Relaxed surfaces of Au3Pd2Ag4 (C2/m)

Miller indices refer to the conventional cell with roughly a = 5.0 Å, b = 8.6 Å, c = 7.0 Å, beta = 90.2°. A slab's termination, or an adsorbate's site, needn't be the most stable one. Unless it was free, the lattice is the bulk crystal's, which may come from another functional.

A (001) slab (8 Ag, 6 Au and 4 Pd atoms), relaxed in RPBE:
18
Lattice="5.0803 0 0 -2.5357 4.4022 0 0 0 26.308" pbc="T T F"
Ag 4.217 1.47 7.186
Ag -0.831 4.388 7.186
Au 1.679 2.905 7.251
Au 0.008 0.013 9.581
Pd 2.531 1.463 9.576
Pd 0.004 2.923 9.576
Ag 3.382 0.001 11.938
Ag -1.687 2.931 11.938
Au 0.857 1.482 11.952
Ag 4.231 1.47 14.37
Au 1.687 2.919 14.356
Ag -0.838 4.4 14.37
Pd 2.54 1.479 16.732
Pd 0.013 2.939 16.732
Au 2.536 4.388 16.727
Ag 3.375 0.013 19.122
Au 0.865 1.497 19.057
Ag -1.673 2.931 19.122

A (001) slab with O added as an adsorbate (8 Ag, 6 Au, 1 O and 4 Pd atoms), relaxed in RPBE with the first 12 atoms held:
19
Lattice="5.0803 0 0 -2.5357 4.4022 0 0 0 26.308" pbc="T T F"
Ag 4.217 1.47 5.936
Ag -0.831 4.388 5.936
Au 1.679 2.905 6.001
Au 0.008 0.013 8.331
Pd 2.531 1.463 8.326
Pd 0.004 2.923 8.326
Ag 3.382 0.001 10.688
Au 0.857 1.482 10.702
Ag -1.687 2.931 10.688
Ag 4.231 1.47 13.12
Au 1.687 2.919 13.106
Ag -0.838 4.4 13.12
Pd 2.541 1.452 15.463
Pd -0.01 2.927 15.463
Au 2.525 4.368 15.496
Au 0.792 1.371 17.742
Ag 3.413 2.867 17.895
Ag 0.781 4.388 17.895
O 1.555 2.691 19.119

A (001) slab with O added as an adsorbate (8 Ag, 6 Au, 1 O and 4 Pd atoms), relaxed in RPBE with the first 12 atoms held:
19
Lattice="5.0803 0 0 -2.5357 4.4022 0 0 0 26.308" pbc="T T F"
Ag 4.217 1.47 5.936
Ag -0.831 4.388 5.936
Au 1.679 2.905 6.001
Au 0.008 0.013 8.331
Pd 2.531 1.463 8.326
Pd 0.004 2.923 8.326
Ag 3.382 0.001 10.688
Au 0.857 1.482 10.702
Ag -1.687 2.931 10.688
Ag 4.231 1.47 13.12
Au 1.687 2.919 13.106
Ag -0.838 4.4 13.12
Pd -0.002 2.944 15.435
Pd 2.537 1.459 15.494
Au 2.54 4.368 15.497
Au 0.805 1.478 17.752
Ag 3.327 0.064 17.923
Ag 3.312 2.966 17.951
O 0.096 2.763 19.197

A (001) slab with O2H added as an adsorbate (8 Ag, 6 Au, 1 H, 2 O and 4 Pd atoms), relaxed in RPBE with the first 12 atoms held:
21
Lattice="5.0803 0 0 -2.5357 4.4022 0 0 0 26.308" pbc="T T F"
Ag 4.217 1.47 5.936
Ag -0.831 4.388 5.936
Au 1.679 2.905 6.001
Au 0.008 0.013 8.331
Pd 2.531 1.463 8.326
Pd 0.004 2.923 8.326
Ag 3.382 0.001 10.688
Au 0.857 1.482 10.702
Ag -1.687 2.931 10.688
Ag 4.231 1.47 13.12
Au 1.687 2.919 13.106
Ag -0.838 4.4 13.12
Pd 2.549 1.499 15.483
Pd 0.031 2.924 15.507
Au -2.531 4.395 15.459
Ag 3.377 0.041 17.813
Au 0.806 1.537 17.81
Ag 3.357 2.945 17.874
O 0.933 0.208 19.684
O 2.32 0.101 20.201
H 2.39 0.928 20.716

A (001) slab with O2H added as an adsorbate (8 Ag, 6 Au, 1 H, 2 O and 4 Pd atoms), relaxed in RPBE with the first 12 atoms held:
21
Lattice="5.0803 0 0 -2.5357 4.4022 0 0 0 26.308" pbc="T T F"
Ag 4.217 1.47 5.936
Ag -0.831 4.388 5.936
Au 1.679 2.905 6.001
Au 0.008 0.013 8.331
Pd 2.531 1.463 8.326
Pd 0.004 2.923 8.326
Ag 3.382 0.001 10.688
Au 0.857 1.482 10.702
Ag -1.687 2.931 10.688
Ag 4.231 1.47 13.12
Au 1.687 2.919 13.106
Ag -0.838 4.4 13.12
Pd 2.527 1.485 15.502
Pd 0.031 2.954 15.488
Au 2.541 4.4 15.457
Au 0.917 1.475 17.804
Ag -1.632 2.906 17.818
Ag 0.868 4.388 17.876
O -0.194 0.717 19.686
O -2.116 3.869 20.201
H -1.366 4.228 20.716

A (001) slab with O2H added as an adsorbate (8 Ag, 6 Au, 1 H, 2 O and 4 Pd atoms), relaxed in RPBE with the first 12 atoms held:
21
Lattice="5.0803 0 0 -2.5357 4.4022 0 0 0 26.308" pbc="T T F"
Ag 4.217 1.47 5.936
Ag -0.831 4.388 5.936
Au 1.679 2.905 6.001
Au 0.008 0.013 8.331
Pd 2.531 1.463 8.326
Pd 0.004 2.923 8.326
Ag 3.382 0.001 10.688
Au 0.857 1.482 10.702
Ag -1.687 2.931 10.688
Ag 4.231 1.47 13.12
Au 1.687 2.919 13.106
Ag -0.838 4.4 13.12
Pd 2.54 1.453 15.473
Pd -0.001 2.926 15.462
Au 2.527 4.371 15.479
Au 0.794 1.377 17.756
Ag -1.639 2.895 17.832
Ag 3.324 0.025 17.853
O 1.558 2.803 19.415
O 1.203 2.773 20.849
H 1.921 2.207 21.196
